Relaxed point defects in Zr4TeSe7 (P3m1)

Each is one defect in a periodic cell, named by the atoms that it adds and removes. Nearby atoms may have rearranged, and its site needn't be the most stable one. Unless it was free, the lattice is the bulk crystal's, which may come from another functional.

One Se vacancy (Se27Te4Zr16, charge +2), loosely relaxed in r2SCAN+rVV10:
47
Lattice="7.6271 0 -6.3079 7.6271 0 6.3079 0 -13.2105 0" pbc="T T T"
Zr 7.67 -0.084 -6.258
Se 7.573 -10.994 -4.813
Te 7.596 -4.525 -4.551
Se 2.031 -5.451 -1.656
Se 9.432 -5.438 -1.652
Se 1.898 -12.125 -1.563
Se 5.732 -12.115 -1.587
Se 9.536 -12.117 -1.559
Se 3.82 -8.787 -1.572
Se 7.615 -8.79 -1.621
Se 5.709 -5.505 -1.561
Se 3.809 -2.2 -1.593
Se 7.62 -2.186 -1.561
Se 11.414 -2.204 -1.601
Se 11.506 -8.776 -1.524
Se 13.346 -5.575 -1.541
Zr 13.382 -10.167 -0.241
Zr 11.207 -6.478 -0.204
Zr 1.875 -9.895 -0.075
Zr 5.74 -9.912 -0.07
Zr 9.522 -9.891 -0.074
Zr 13.318 -3.32 -0.067
Zr 3.831 -13.195 -0.045
Zr 7.62 -13.169 0.023
Zr 7.56 -6.648 -0.009
Zr 5.703 -3.271 -0.027
Zr 1.983 -3.243 0.008
Zr 9.491 -3.231 -0.001
Zr 11.398 -0.098 -0.001
Zr 3.877 -6.624 0.06
Se 7.643 -10.974 1.547
Se 1.852 -7.678 1.498
Se 9.575 -7.67 1.497
Se 11.423 -4.477 1.496
Se 5.718 -1.086 1.544
Se 5.731 -7.732 1.582
Se 3.832 -4.398 1.574
Se 13.339 -1.164 1.55
Se 1.929 -1.113 1.59
Se 9.529 -1.097 1.595
Te 3.793 -10.983 1.805
Te 11.522 -10.95 1.756
Te 7.601 -4.396 1.827
Se 5.731 -12.245 4.668
Se 7.583 -8.786 4.717
Se 7.644 -2.213 4.757
Zr 7.862 -6.512 6.05

One Te vacancy (Se28Te3Zr16, charge +2), loosely relaxed in r2SCAN+rVV10:
47
Lattice="7.6271 0 -6.3079 7.6271 0 6.3079 0 -13.2105 0" pbc="T T T"
Se 7.679 -10.957 -4.814
Te 7.618 -4.398 -4.458
Se 7.707 -8.751 -1.69
Se 3.814 -2.313 -1.669
Se 9.538 -12.097 -1.595
Se 11.443 -8.797 -1.591
Se 9.539 -5.502 -1.559
Se 13.34 -5.5 -1.554
Se 11.443 -2.205 -1.63
Se 1.964 -12.087 -1.516
Se 5.671 -12.088 -1.521
Se 3.816 -8.855 -1.54
Se 1.908 -5.517 -1.541
Se 5.724 -5.521 -1.537
Se 7.615 -2.203 -1.548
Zr 1.687 -9.78 -0.227
Zr 5.942 -9.785 -0.227
Zr 3.82 -0.278 -0.202
Zr 11.446 -0.026 -0.083
Zr 7.62 -13.202 -0.007
Zr 9.583 -9.914 -0.033
Zr 13.308 -9.913 -0.038
Zr 3.815 -6.65 0.024
Zr 7.694 -6.582 0.004
Zr 11.44 -6.588 0.033
Zr 15.196 -6.575 0
Zr 1.897 -3.367 0.004
Zr 5.735 -3.369 0.004
Zr 9.569 -3.251 -0.043
Zr 13.319 -3.247 -0.038
Se 7.583 -10.954 1.498
Se 1.891 -7.812 1.511
Se 5.74 -7.815 1.51
Se 11.445 -4.381 1.547
Se 1.974 -1.071 1.507
Se 5.658 -1.076 1.513
Se 9.535 -1.079 1.54
Se 13.352 -1.075 1.543
Se 9.552 -7.716 1.564
Se 13.333 -7.713 1.557
Se 3.816 -4.462 1.571
Te 11.444 -11.021 1.822
Te 7.642 -4.4 1.846
Se 7.551 -8.746 4.618
Se 5.717 -12.094 4.705
Se 7.642 -2.203 4.756
Zr 7.636 -13.204 6.29

One Zr vacancy (Se28Te4Zr15, charge -4), loosely relaxed in r2SCAN+rVV10:
47
Lattice="7.6271 0 -6.3079 7.6271 0 6.3079 0 -13.2105 0" pbc="T T T"
Zr 7.605 -13.176 -6.274
Se 7.616 -11.001 -4.783
Te 7.641 -4.422 -4.521
Se 9.514 -12.233 -1.633
Se 1.903 -12.104 -1.558
Se 5.704 -12.122 -1.586
Se 7.581 -8.782 -1.634
Se 11.521 -8.734 -1.606
Se 1.921 -5.495 -1.559
Se 5.715 -5.51 -1.553
Se 9.551 -5.494 -1.592
Se 3.809 -2.183 -1.592
Se 7.612 -2.226 -1.557
Se 11.454 -2.217 -1.602
Se 3.809 -8.815 -1.548
Se 13.367 -5.483 -1.544
Zr 11.354 -13.118 -0.068
Zr 5.892 -9.908 -0.053
Zr 13.233 -9.886 -0.071
Zr 7.723 -6.763 -0.066
Zr 9.561 -3.292 -0.055
Zr 7.692 -13.086 -0.013
Zr 1.889 -9.901 -0.035
Zr 11.383 -6.721 -0.007
Zr 3.845 -6.635 -0.019
Zr 1.931 -3.289 -0.044
Zr 5.729 -3.298 -0.044
Zr 13.308 -3.277 -0.037
Zr 3.831 0 -0.012
Se 7.593 -11.043 1.538
Se 1.913 -7.71 1.536
Se 5.741 -7.714 1.531
Se 13.362 -7.704 1.54
Se 3.809 -4.419 1.535
Se 11.454 -4.378 1.525
Se 1.908 -1.115 1.535
Se 5.712 -1.107 1.512
Se 9.539 -1.111 1.537
Se 13.339 -1.092 1.519
Se 9.547 -7.629 1.551
Te 11.371 -10.969 1.718
Te 3.805 -10.994 1.794
Te 7.622 -4.402 1.775
Se 5.733 -12.113 4.725
Se 7.646 -8.801 4.708
Se 7.639 -2.175 4.753
Zr 7.617 -6.658 6.241

One Zr vacancy (Se28Te4Zr15, charge -3, atomic moments summing to 0.6 μB), relaxed in r2SCAN+rVV10:
47
Lattice="7.6271 0 -6.3079 7.6271 0 6.3079 0 -13.2105 0" pbc="T T T"
Se 7.589 -10.994 -4.784
Te 7.637 -4.405 -4.513
Se 1.903 -12.105 -1.554
Se 5.701 -12.104 -1.597
Se 3.807 -8.81 -1.561
Se 7.585 -8.792 -1.624
Se 1.926 -5.495 -1.559
Se 5.719 -5.505 -1.562
Se 9.56 -5.523 -1.57
Se 13.358 -5.495 -1.557
Se 3.807 -2.187 -1.617
Se 7.633 -2.208 -1.565
Se 11.448 -2.239 -1.633
Se 9.546 -12.133 -1.539
Se 11.475 -8.79 -1.54
Zr 11.373 -13.192 -0.131
Zr 5.873 -9.889 -0.054
Zr 13.314 -9.852 -0.148
Zr 7.706 -6.771 -0.056
Zr 5.729 -3.29 -0.062
Zr 9.555 -3.309 -0.054
Zr 15.217 -13.178 0.018
Zr 7.668 -13.103 0.025
Zr 1.905 -9.894 -0.029
Zr 11.397 -6.7 0.04
Zr 3.852 -6.626 -0.02
Zr 1.942 -3.284 -0.048
Zr 13.292 -3.296 -0.036
Zr 3.829 -0.018 -0.024
Se 7.564 -11.052 1.544
Se 1.917 -7.701 1.535
Se 13.385 -7.729 1.537
Se 3.824 -4.415 1.531
Se 1.9 -1.099 1.534
Se 5.705 -1.109 1.526
Se 9.557 -1.107 1.521
Se 13.329 -1.085 1.525
Se 5.733 -7.721 1.552
Se 9.548 -7.645 1.556
Se 11.446 -4.383 1.555
Te 11.351 -10.937 1.692
Te 3.793 -11.012 1.798
Te 7.619 -4.399 1.782
Se 5.735 -12.115 4.695
Se 7.676 -8.78 4.681
Se 7.626 -2.188 4.761
Zr 7.619 -6.64 6.243

One interstitial Se atom (Se29Te4Zr16, charge -2), loosely relaxed in r2SCAN+rVV10:
49
Lattice="7.6271 0 -6.3079 7.6271 0 6.3079 0 -13.2105 0" pbc="T T T"
Zr 7.628 -6.603 -6.066
Se 7.628 -10.985 -4.882
Se 5.809 -1.011 -4.726
Se 9.445 -1.01 -4.726
Te 7.63 -4.266 -4.372
Se 7.629 -8.788 -1.698
Se 2.361 -12.386 -1.587
Se 12.895 -12.383 -1.59
Se 3.807 -8.724 -1.65
Se 11.447 -8.727 -1.649
Se 5.731 -12.192 -1.545
Se 9.528 -12.191 -1.544
Se 5.709 -5.487 -1.518
Se 9.55 -5.49 -1.51
Se 7.627 -2.277 -1.475
Se 3.873 -2.237 -1.47
Se 11.385 -2.239 -1.471
Se 1.934 -5.421 -1.437
Se 13.326 -5.419 -1.442
Zr 1.795 -9.928 -0.36
Zr 13.462 -9.925 -0.364
Zr 5.706 -9.924 -0.185
Zr 9.548 -9.919 -0.177
Zr 7.625 -6.682 -0.065
Zr 3.803 -6.585 0.048
Zr 11.466 -6.584 0.047
Zr 7.632 -0.016 -0.036
Zr 1.947 -3.261 0.075
Zr 5.699 -3.315 0.088
Zr 9.556 -3.312 0.089
Zr 13.307 -3.258 0.074
Zr 11.397 -0.089 0.247
Zr 3.858 -0.093 0.251
Se 7.628 -10.975 1.318
Se 1.937 -7.801 1.538
Se 5.725 -7.774 1.494
Se 9.532 -7.767 1.491
Se 13.323 -7.804 1.543
Te 3.767 -10.887 1.723
Te 11.494 -10.888 1.724
Se 3.817 -4.44 1.673
Se 11.442 -4.44 1.672
Se 5.83 -1.17 1.672
Se 9.425 -1.168 1.675
Te 7.631 -4.536 1.875
Se 7.629 -10.966 4.293
Se 7.63 -8.203 4.622
Se 7.628 -2.265 4.791
Zr 7.629 -13.051 5.961

One interstitial Se atom (Se29Te4Zr16, charge -1, atomic moments summing to 0.7 μB), loosely relaxed in r2SCAN+rVV10:
49
Lattice="7.6271 0 -6.3079 7.6271 0 6.3079 0 -13.2105 0" pbc="T T T"
Zr 7.631 -6.537 -6.059
Se 7.628 -10.975 -4.849
Se 5.801 -1.019 -4.728
Se 9.457 -1.022 -4.73
Te 7.63 -4.28 -4.352
Se 7.627 -8.8 -1.697
Se 11.459 -8.732 -1.651
Se 2.276 -12.382 -1.599
Se 12.981 -12.382 -1.599
Se 5.712 -12.201 -1.558
Se 9.546 -12.199 -1.55
Se 3.796 -8.727 -1.646
Se 5.701 -5.504 -1.527
Se 9.558 -5.5 -1.519
Se 3.866 -2.263 -1.475
Se 7.627 -2.282 -1.498
Se 11.392 -2.263 -1.482
Se 1.909 -5.437 -1.436
Se 13.35 -5.435 -1.433
Zr 1.82 -9.903 -0.287
Zr 13.437 -9.901 -0.292
Zr 5.707 -9.92 -0.185
Zr 9.547 -9.911 -0.178
Zr 7.627 -6.675 -0.073
Zr 11.462 -6.598 0.049
Zr 7.628 -0.047 -0.045
Zr 3.802 -6.594 0.052
Zr 1.946 -3.253 0.064
Zr 5.713 -3.337 0.075
Zr 9.545 -3.329 0.076
Zr 13.309 -3.243 0.064
Zr 3.866 -0.082 0.2
Zr 11.388 -0.084 0.197
Se 7.631 -10.994 1.307
Se 5.729 -7.78 1.489
Se 9.527 -7.773 1.493
Se 1.929 -7.79 1.551
Se 13.334 -7.79 1.551
Se 11.444 -4.433 1.649
Se 5.815 -1.169 1.648
Te 3.786 -10.922 1.737
Te 11.471 -10.928 1.735
Se 3.817 -4.429 1.654
Se 9.438 -1.164 1.653
Te 7.633 -4.548 1.88
Se 7.631 -10.781 4.298
Se 7.629 -8.226 4.63
Se 7.628 -2.245 4.785
Zr 7.628 -13.074 6.051

One interstitial Te atom (Se28Te5Zr16, charge -2), loosely relaxed in r2SCAN+rVV10:
49
Lattice="7.6271 0 -6.3079 7.6271 0 6.3079 0 -13.2105 0" pbc="T T T"
Zr 7.631 -6.623 -6.048
Se 7.628 -10.987 -4.883
Se 5.799 -1.029 -4.698
Se 9.455 -1.031 -4.702
Te 7.631 -4.272 -4.385
Se 7.629 -8.757 -1.799
Se 3.759 -8.706 -1.701
Se 11.495 -8.709 -1.701
Se 2.364 -12.411 -1.562
Se 12.887 -12.408 -1.566
Se 5.694 -12.218 -1.618
Se 9.564 -12.212 -1.615
Se 5.695 -5.479 -1.555
Se 9.566 -5.474 -1.552
Se 1.921 -5.423 -1.451
Se 7.629 -2.31 -1.53
Se 3.863 -2.233 -1.478
Se 11.395 -2.237 -1.479
Se 13.335 -5.422 -1.446
Zr 1.814 -9.91 -0.315
Zr 5.693 -9.912 -0.321
Zr 9.56 -9.903 -0.309
Zr 13.442 -9.904 -0.318
Zr 7.634 -0.032 -0.164
Zr 7.63 -6.668 -0.131
Zr 3.809 -6.575 0.02
Zr 11.451 -6.576 0.021
Zr 1.949 -3.279 0.066
Zr 5.696 -3.307 0.063
Zr 9.56 -3.303 0.067
Zr 13.308 -3.272 0.067
Zr 3.85 -0.1 0.275
Zr 11.408 -0.098 0.271
Se 7.629 -10.964 1.112
Se 5.741 -7.793 1.416
Se 9.514 -7.79 1.426
Se 1.962 -7.793 1.548
Se 13.298 -7.791 1.548
Se 5.867 -1.165 1.629
Se 9.385 -1.16 1.634
Te 3.828 -10.867 1.695
Te 11.436 -10.87 1.693
Se 3.83 -4.446 1.658
Se 11.432 -4.446 1.658
Te 7.63 -4.549 1.839
Te 7.629 -10.961 4.058
Se 7.63 -8.174 4.616
Se 7.629 -2.269 4.791
Zr 7.626 -13.084 6.003

One interstitial Te atom (Se28Te5Zr16, charge -1, atomic moments summing to 0.7 μB), loosely relaxed in r2SCAN+rVV10:
49
Lattice="7.6271 0 -6.3079 7.6271 0 6.3079 0 -13.2105 0" pbc="T T T"
Zr 7.632 -6.559 -6.041
Se 7.629 -10.974 -4.837
Se 5.769 -1.035 -4.702
Se 9.486 -1.036 -4.702
Te 7.634 -4.275 -4.359
Se 7.629 -8.768 -1.794
Se 3.741 -8.718 -1.691
Se 11.513 -8.72 -1.688
Se 2.232 -12.446 -1.599
Se 13.024 -12.442 -1.601
Se 5.667 -12.22 -1.642
Se 9.59 -12.219 -1.642
Se 5.69 -5.497 -1.556
Se 9.569 -5.494 -1.56
Se 3.855 -2.266 -1.505
Se 7.63 -2.322 -1.548
Se 11.403 -2.266 -1.502
Se 1.909 -5.427 -1.438
Se 13.347 -5.428 -1.435
Zr 5.691 -9.907 -0.317
Zr 9.561 -9.904 -0.309
Zr 1.826 -9.879 -0.235
Zr 13.432 -9.877 -0.24
Zr 7.63 -0.06 -0.184
Zr 7.632 -6.667 -0.128
Zr 3.807 -6.583 0.031
Zr 11.45 -6.58 0.031
Zr 5.693 -3.324 0.048
Zr 9.563 -3.326 0.05
Zr 1.959 -3.269 0.071
Zr 13.299 -3.265 0.073
Zr 3.861 -0.088 0.178
Zr 11.394 -0.081 0.175
Se 7.628 -10.995 1.097
Se 5.743 -7.806 1.421
Se 9.515 -7.806 1.429
Se 1.953 -7.779 1.57
Se 13.305 -7.777 1.565
Se 5.85 -1.152 1.591
Se 9.404 -1.152 1.591
Te 3.837 -10.909 1.697
Te 11.422 -10.907 1.7
Se 3.837 -4.445 1.656
Se 11.427 -4.444 1.658
Te 7.629 -4.548 1.837
Te 7.635 -10.728 4.066
Se 7.628 -8.152 4.618
Se 7.628 -2.26 4.812
Zr 7.627 -13.128 6.137

One interstitial Zr atom (Se28Te4Zr17, charge +4), relaxed in r2SCAN+rVV10:
49
Lattice="7.6271 0 -6.3079 7.6271 0 6.3079 0 -13.2105 0" pbc="T T T"
Zr 7.63 -13.204 -5.997
Se 7.632 -10.945 -4.7
Se 5.738 -7.655 -4.746
Te 7.628 -4.38 -4.53
Se 7.625 -2.256 -1.657
Se 5.663 -12.088 -1.624
Se 9.598 -12.085 -1.632
Se 7.632 -8.855 -1.608
Se 3.772 -8.799 -1.59
Se 11.481 -8.798 -1.586
Se 1.93 -5.476 -1.595
Se 5.718 -5.547 -1.615
Se 9.536 -5.547 -1.611
Se 3.834 -2.181 -1.598
Se 11.422 -2.181 -1.597
Zr 7.633 -0.007 -0.333
Zr 9.588 -9.851 -0.082
Zr 5.669 -9.848 -0.086
Zr 5.726 -3.405 -0.126
Zr 9.53 -3.401 -0.126
Zr 1.865 -9.766 0.027
Zr 13.393 -9.767 0.026
Zr 7.627 -6.691 -0.048
Zr 3.819 -6.605 -0.001
Zr 11.441 -6.606 0.002
Zr 2.012 -3.336 -0.018
Zr 13.245 -3.336 -0.013
Zr 3.824 -0.028 -0.037
Zr 11.429 -0.028 -0.04
Se 7.632 -11.073 1.508
Se 5.721 -7.734 1.541
Se 9.531 -7.734 1.541
Se 3.862 -4.399 1.546
Se 11.392 -4.402 1.546
Se 5.793 -1.096 1.509
Se 9.462 -1.099 1.509
Se 1.898 -7.656 1.562
Se 1.973 -1.13 1.586
Se 13.284 -1.127 1.586
Te 3.801 -11.015 1.791
Te 11.46 -11.02 1.788
Te 7.631 -4.426 1.775
Zr 7.628 -13.204 3.149
Se 7.629 -8.794 4.704
Se 5.703 -5.476 4.716
Se 5.776 -12.112 4.771
Se 9.481 -12.114 4.762
Se 7.622 -2.137 4.762
Zr 7.63 -6.565 6.217

One interstitial Zr atom (Se28Te4Zr17, charge +3, atomic moments summing to 0.7 μB), loosely relaxed in r2SCAN+rVV10:
49
Lattice="7.6271 0 -6.3079 7.6271 0 6.3079 0 -13.2105 0" pbc="T T T"
Zr 7.629 0 -6.144
Se 7.626 -10.979 -4.735
Te 7.634 -4.378 -4.532
Se 5.697 -12.107 -1.599
Se 9.551 -12.105 -1.596
Se 3.778 -8.802 -1.587
Se 7.628 -8.845 -1.598
Se 11.477 -8.793 -1.599
Se 1.927 -5.486 -1.589
Se 5.718 -5.536 -1.611
Se 9.542 -5.542 -1.615
Se 13.326 -5.481 -1.589
Se 3.841 -2.184 -1.602
Se 7.628 -2.211 -1.627
Se 11.417 -2.186 -1.59
Zr 5.673 -9.869 -0.08
Zr 9.591 -9.86 -0.088
Zr 7.633 -6.673 -0.051
Zr 5.739 -3.384 -0.12
Zr 9.516 -3.39 -0.117
Zr 7.63 -0.001 -0.149
Zr 1.861 -9.786 0.013
Zr 13.389 -9.783 0.01
Zr 3.82 -6.606 -0.002
Zr 11.439 -6.61 0
Zr 2.007 -3.321 -0.025
Zr 13.251 -3.326 -0.009
Zr 3.829 -0.029 -0.039
Zr 11.431 -0.023 -0.041
Se 7.633 -11.001 1.543
Se 5.726 -7.723 1.531
Se 9.531 -7.726 1.538
Se 3.861 -4.396 1.538
Se 11.399 -4.407 1.544
Se 9.526 -1.133 1.546
Se 1.896 -7.667 1.555
Se 13.361 -7.666 1.561
Se 1.94 -1.112 1.56
Se 5.729 -1.128 1.561
Se 13.322 -1.111 1.561
Te 3.789 -11.021 1.786
Te 11.467 -11.018 1.787
Te 7.622 -4.426 1.793
Zr 7.63 -13.205 3.139
Se 5.734 -12.086 4.732
Se 9.53 -12.093 4.722
Se 7.629 -8.796 4.696
Se 7.626 -2.191 4.73
Zr 7.623 -6.573 6.221

Zr in place of one Se atom (Se27Te4Zr17, charge +2), loosely relaxed in r2SCAN+rVV10:
48
Lattice="7.6271 0 -6.3079 7.6271 0 6.3079 0 -13.2105 0" pbc="T T T"
Se 7.537 -11.021 -4.821
Se 9.47 -7.661 -4.762
Se 5.699 -7.525 -4.691
Te 7.581 -4.356 -4.519
Se 9.491 -5.53 -1.657
Se 5.695 -12.072 -1.638
Se 9.49 -12.119 -1.552
Se 3.735 -8.794 -1.592
Se 7.609 -8.837 -1.621
Se 11.479 -8.8 -1.552
Se 5.682 -5.511 -1.598
Se 13.286 -5.434 -1.598
Se 3.816 -2.193 -1.629
Se 7.577 -2.183 -1.583
Se 11.345 -2.1 -1.582
Zr 5.654 -9.881 -0.102
Zr 9.56 -9.881 -0.099
Zr 7.586 -6.692 -0.055
Zr 5.693 -3.361 -0.088
Zr 9.452 -3.391 -0.135
Zr 3.902 -0.042 -0.078
Zr 7.527 -13.206 -0.006
Zr 1.815 -9.801 -0.004
Zr 3.784 -6.603 0.017
Zr 11.363 -6.515 -0.026
Zr 1.992 -3.305 -0.049
Zr 13.231 -3.243 -0.03
Zr 13.344 -9.579 0.173
Zr 0.246 -0.092 0.167
Zr 11.122 -0.122 0.158
Se 13.322 -0.953 1.414
Se 5.692 -7.714 1.536
Se 9.494 -7.707 1.527
Se 11.392 -4.384 1.538
Se 7.562 -10.943 1.599
Se 3.815 -4.394 1.553
Se 2.002 -1.178 1.624
Se 9.445 -1.268 1.684
Se 5.632 -1.086 1.677
Te 3.763 -11.016 1.78
Te 11.431 -10.994 1.801
Te 7.599 -4.405 1.803
Zr 7.612 -13.158 3.088
Se 9.525 -12.078 4.679
Se 7.522 -8.781 4.725
Se 9.543 -5.494 4.691
Se 7.615 -2.151 4.695
Zr 7.626 -6.49 6.194

Zr in place of one Se atom (Se27Te4Zr17, charge +4), loosely relaxed in r2SCAN+rVV10:
48
Lattice="7.6271 0 -6.3079 7.6271 0 6.3079 0 -13.2105 0" pbc="T T T"
Zr 7.772 -0.078 -6.087
Se 7.539 -11.011 -4.763
Se 9.481 -7.643 -4.743
Se 5.7 -7.538 -4.663
Te 7.588 -4.35 -4.515
Se 5.692 -12.077 -1.602
Se 3.718 -8.799 -1.559
Se 7.61 -8.848 -1.599
Se 5.69 -5.524 -1.591
Se 9.487 -5.528 -1.613
Se 13.283 -5.43 -1.567
Se 3.812 -2.169 -1.602
Se 7.579 -2.181 -1.576
Se 11.363 -2.086 -1.562
Se 9.535 -12.111 -1.512
Se 11.49 -8.814 -1.531
Zr 7.528 -13.175 -0.079
Zr 5.63 -9.836 -0.08
Zr 5.7 -3.382 -0.103
Zr 9.47 -3.395 -0.128
Zr 3.82 -0.005 -0.059
Zr 1.797 -9.78 0.047
Zr 9.563 -9.839 -0.046
Zr 7.575 -6.71 -0.03
Zr 3.79 -6.594 0.026
Zr 11.371 -6.545 -0.003
Zr 1.996 -3.311 -0.03
Zr 13.222 -3.25 -0.003
Zr 13.358 -9.585 0.196
Zr 11.177 -0.105 0.174
Se 11.376 -4.379 1.546
Se 13.303 -1.011 1.518
Se 7.555 -10.977 1.605
Se 5.682 -7.717 1.57
Se 9.493 -7.696 1.565
Se 3.812 -4.379 1.56
Se 1.985 -1.126 1.623
Se 5.674 -1.092 1.62
Se 9.455 -1.189 1.708
Te 3.77 -11.002 1.815
Te 11.446 -10.998 1.814
Te 7.596 -4.408 1.791
Zr 7.573 -13.161 3.148
Se 9.487 -12.084 4.739
Se 7.53 -8.791 4.748
Se 9.539 -5.473 4.715
Se 7.586 -2.145 4.738
Zr 7.617 -6.498 6.21

Zr in place of one Se atom (Se27Te4Zr17, charge +6), loosely relaxed in r2SCAN+rVV10:
48
Lattice="7.6271 0 -6.3079 7.6271 0 6.3079 0 -13.2105 0" pbc="T T T"
Zr 7.799 -0.087 -5.838
Se 7.534 -10.981 -4.678
Se 9.47 -7.594 -4.735
Se 5.685 -7.505 -4.665
Te 7.586 -4.348 -4.553
Se 9.671 -1.18 -4.586
Se 9.49 -5.608 -1.704
Se 7.569 -2.22 -1.703
Se 5.59 -12.06 -1.627
Se 9.596 -12.082 -1.58
Se 7.593 -8.88 -1.605
Se 3.689 -8.807 -1.554
Se 5.677 -5.548 -1.632
Se 13.284 -5.426 -1.614
Se 3.797 -2.131 -1.601
Se 11.397 -2.088 -1.617
Se 11.495 -8.837 -1.519
Zr 7.543 -13.188 -0.381
Zr 9.481 -3.469 -0.283
Zr 5.699 -3.409 -0.16
Zr 5.611 -9.806 -0.068
Zr 7.573 -6.714 -0.065
Zr 9.55 -9.818 -0.033
Zr 3.781 -6.602 -0.002
Zr 11.373 -6.565 -0.038
Zr 2.018 -3.336 -0.037
Zr 13.197 -3.295 -0.024
Zr 3.843 -0.02 0.011
Zr 1.779 -9.731 0.108
Zr 11.247 -0.088 0.096
Zr 13.363 -9.563 0.222
Se 7.559 -11.073 1.55
Se 3.831 -4.364 1.533
Se 11.329 -4.368 1.488
Se 9.445 -1.267 1.499
Se 5.815 -1.065 1.538
Se 5.68 -7.703 1.559
Se 9.489 -7.694 1.55
Se 13.259 -1.049 1.561
Te 7.615 -4.399 1.719
Te 3.776 -11.005 1.828
Te 11.444 -11.032 1.805
Zr 7.835 -0.024 3.014
Se 9.523 -5.438 4.685
Se 7.527 -8.816 4.756
Se 7.524 -1.966 4.792
Se 9.367 -12.087 4.857
Zr 7.604 -6.497 6.171

Zr in place of one Se atom (Se27Te4Zr17, charge -2), loosely relaxed in r2SCAN+rVV10:
48
Lattice="7.6271 0 -6.3079 7.6271 0 6.3079 0 -13.2105 0" pbc="T T T"
Se 7.658 -10.985 -4.779
Te 7.598 -4.506 -4.523
Zr 5.645 -7.646 -2.956
Se 7.676 -8.817 -1.904
Se 3.697 -8.832 -1.791
Se 9.534 -5.468 -1.658
Se 5.682 -5.388 -1.746
Se 5.727 -12.142 -1.637
Se 9.535 -12.114 -1.595
Se 11.481 -8.824 -1.551
Se 3.791 -2.244 -1.632
Se 7.647 -2.211 -1.576
Se 11.438 -2.2 -1.618
Se 13.372 -5.543 -1.535
Zr 5.733 -9.783 -0.233
Zr 7.539 -6.683 -0.205
Zr 13.457 -9.931 -0.093
Zr 2.019 -9.839 -0.077
Zr 9.32 -9.792 -0.121
Zr 3.883 -6.661 -0.139
Zr 0.144 -6.632 -0.118
Zr 11.336 -6.604 -0.148
Zr 5.705 -3.416 -0.056
Zr 13.309 -3.275 -0.069
Zr 3.844 -0.043 -0.088
Zr 0.045 -13.201 0.022
Zr 7.613 -13.201 -0.034
Zr 11.415 -13.19 -0.038
Zr 1.97 -3.315 -0.043
Zr 9.541 -3.28 -0.042
Se 7.583 -10.985 1.477
Se 1.918 -7.704 1.533
Se 5.726 -7.728 1.471
Se 9.533 -7.683 1.49
Se 11.452 -4.475 1.521
Se 3.811 -4.445 1.529
Se 1.932 -1.131 1.543
Se 5.717 -1.114 1.493
Se 9.532 -1.085 1.541
Se 13.341 -1.114 1.528
Te 3.873 -10.997 1.739
Te 11.43 -10.905 1.727
Te 7.635 -4.478 1.766
Se 9.543 -5.488 4.641
Se 5.74 -12.108 4.74
Se 9.527 -12.126 4.727
Se 7.628 -8.791 4.671
Se 7.634 -2.199 4.752

Zr in place of one Se atom (Se27Te4Zr17, charge +3, atomic moments summing to 0.5 μB), loosely relaxed in r2SCAN+rVV10:
48
Lattice="7.6271 0 -6.3079 7.6271 0 6.3079 0 -13.2105 0" pbc="T T T"
Zr 7.801 -0.057 -6.106
Se 7.542 -11.004 -4.754
Se 9.469 -7.654 -4.736
Se 5.698 -7.548 -4.672
Te 7.586 -4.353 -4.502
Se 5.704 -12.071 -1.601
Se 3.727 -8.796 -1.557
Se 7.605 -8.833 -1.6
Se 5.679 -5.517 -1.578
Se 9.492 -5.53 -1.621
Se 13.291 -5.438 -1.577
Se 3.81 -2.175 -1.61
Se 7.582 -2.171 -1.566
Se 11.362 -2.104 -1.571
Se 9.498 -12.11 -1.543
Se 11.481 -8.801 -1.535
Zr 5.639 -9.855 -0.077
Zr 9.563 -9.868 -0.073
Zr 5.694 -3.364 -0.083
Zr 9.457 -3.385 -0.129
Zr 7.53 -13.188 -0.015
Zr 1.808 -9.799 0.038
Zr 7.581 -6.697 -0.027
Zr 3.779 -6.594 0.037
Zr 11.375 -6.526 -0.006
Zr 1.983 -3.29 -0.027
Zr 13.223 -3.254 -0.005
Zr 3.865 -0.023 -0.046
Zr 11.167 -0.105 0.147
Zr 13.347 -9.605 0.186
Se 9.503 -7.704 1.548
Se 13.304 -0.996 1.482
Se 7.567 -10.955 1.615
Se 5.687 -7.709 1.567
Se 3.812 -4.383 1.565
Se 11.37 -4.378 1.555
Se 1.977 -1.16 1.628
Se 9.45 -1.19 1.686
Se 5.638 -1.089 1.659
Te 3.769 -11.009 1.814
Te 11.435 -11.005 1.821
Te 7.6 -4.398 1.814
Zr 7.569 -13.153 3.147
Se 9.501 -12.073 4.719
Se 9.539 -5.48 4.716
Se 7.602 -2.146 4.734
Se 7.532 -8.786 4.754
Zr 7.622 -6.496 6.218

Zr in place of one Se atom (Se27Te4Zr17, charge +5, atomic moments summing to 0.5 μB), loosely relaxed in r2SCAN+rVV10:
48
Lattice="7.6271 0 -6.3079 7.6271 0 6.3079 0 -13.2105 0" pbc="T T T"
Zr 7.742 -0.07 -6.012
Se 7.538 -10.995 -4.726
Se 9.477 -7.633 -4.741
Se 5.699 -7.535 -4.683
Te 7.586 -4.37 -4.521
Se 9.499 -5.555 -1.666
Se 7.592 -2.211 -1.658
Se 5.633 -12.064 -1.64
Se 9.576 -12.103 -1.567
Se 7.607 -8.854 -1.602
Se 3.707 -8.793 -1.565
Se 5.675 -5.538 -1.619
Se 13.294 -5.442 -1.603
Se 3.796 -2.156 -1.612
Se 11.386 -2.096 -1.594
Se 11.489 -8.811 -1.541
Zr 7.531 -13.179 -0.308
Zr 9.491 -3.43 -0.19
Zr 5.619 -9.819 -0.087
Zr 9.57 -9.831 -0.056
Zr 7.582 -6.691 -0.054
Zr 5.699 -3.393 -0.144
Zr 3.778 -6.592 0.01
Zr 11.38 -6.546 -0.028
Zr 2 -3.335 -0.034
Zr 13.221 -3.288 -0.018
Zr 3.804 -0.013 -0.039
Zr 1.799 -9.772 0.071
Zr 11.218 -0.108 0.132
Zr 13.359 -9.595 0.187
Se 7.568 -11.047 1.543
Se 5.689 -7.709 1.547
Se 9.495 -7.7 1.54
Se 3.834 -4.37 1.546
Se 11.359 -4.377 1.528
Se 5.764 -1.072 1.549
Se 13.277 -1.047 1.544
Se 9.417 -1.193 1.603
Se 2 -1.14 1.635
Te 3.786 -11.004 1.818
Te 11.447 -11.02 1.805
Te 7.606 -4.39 1.758
Zr 7.654 -13.184 3.125
Se 7.542 -8.81 4.747
Se 9.535 -5.463 4.683
Se 7.577 -2.105 4.743
Se 9.463 -12.092 4.764
Zr 7.62 -6.503 6.182
